Relaxed structures: Ama2 Sr2SnS4(100) on Fm-3m PbSe(110)

2 cells of Sr2SnS4(100) on 3 of PbSe(110), with [001] along [1-1-2]; the film is strained by +3.5% and +3.1% in the plane and −2.9% along its normal. The learned potential PET-MAD placed the film on the substrate, for up to three pairs of terminations. DFT then relaxed up to 6 Å on each side of the interface, with the rest of the substrate held and the rest of the film rigid, and the same atoms of each slab alone.

The strained slab of Ama2 Sr2SnS4(100) alone (32 S, 8 Sn and 16 Sr atoms), relaxed in r2SCAN+rVV10:
56
Lattice="4.3452 6.145 0 -8.6904 6.145 0 0 0 32" pbc="T T F"
Sr -2.354 8.683 6.734
S -0.722 6.228 6.846
S -7.325 5.416 7.035
S 1.481 3.022 8.429
S -1.63 1.508 8.633
Sn -6.331 6.947 8.616
S -3.906 7.244 8.703
Sn 0.375 7.231 8.717
S -0.621 9.449 8.791
Sr -2.33 4.611 8.861
Sr -5.06 11.022 9.149
S -0.39 6.039 10.676
S -7.082 6.054 10.73
Sr 0.095 2.501 11.079
Sr -2.226 8.565 11.125
S -2.929 3.159 11.659
S -5.198 9.292 11.671
S -0.497 0.595 13.568
S 0.227 4.083 13.567
Sn -2.196 4.379 13.566
S -2.67 6.74 13.568
Sr -5.737 6.949 13.572
Sr 0.781 6.949 13.572
S -1.946 10.228 13.567
Sn -4.369 10.524 13.566
S -2.973 3.166 15.482
S -5.145 9.311 15.482
Sr 0.014 2.428 15.993
Sr -2.158 8.573 15.993
S -6.991 6.003 16.504
S -0.473 6.003 16.504
S -1.547 1.325 18.416
S 1.503 3.183 18.418
Sr -2.497 4.657 18.413
Sn -6.105 7.139 18.419
Sn 0.413 7.139 18.419
S -3.72 7.47 18.416
S -0.67 9.328 18.418
Sr -4.67 10.802 18.413
S -6.993 6.002 20.329
S -0.475 6.002 20.329
Sr 0.023 2.389 20.848
Sr -2.121 8.663 20.912
S -2.961 3.251 21.314
S -5.049 9.249 21.256
Sr -5.393 6.663 22.827
Sr 0.689 7.086 23.111
S 0.322 4.174 23.189
Sn -2.103 4.369 23.278
S 3.69 6.484 23.281
S -2.477 6.714 23.349
Sn -4.462 10.247 23.379
S -2.073 10.158 23.55
S -5.568 8.779 24.95
S -2.676 2.992 25.145
Sr 0.201 2.285 25.226
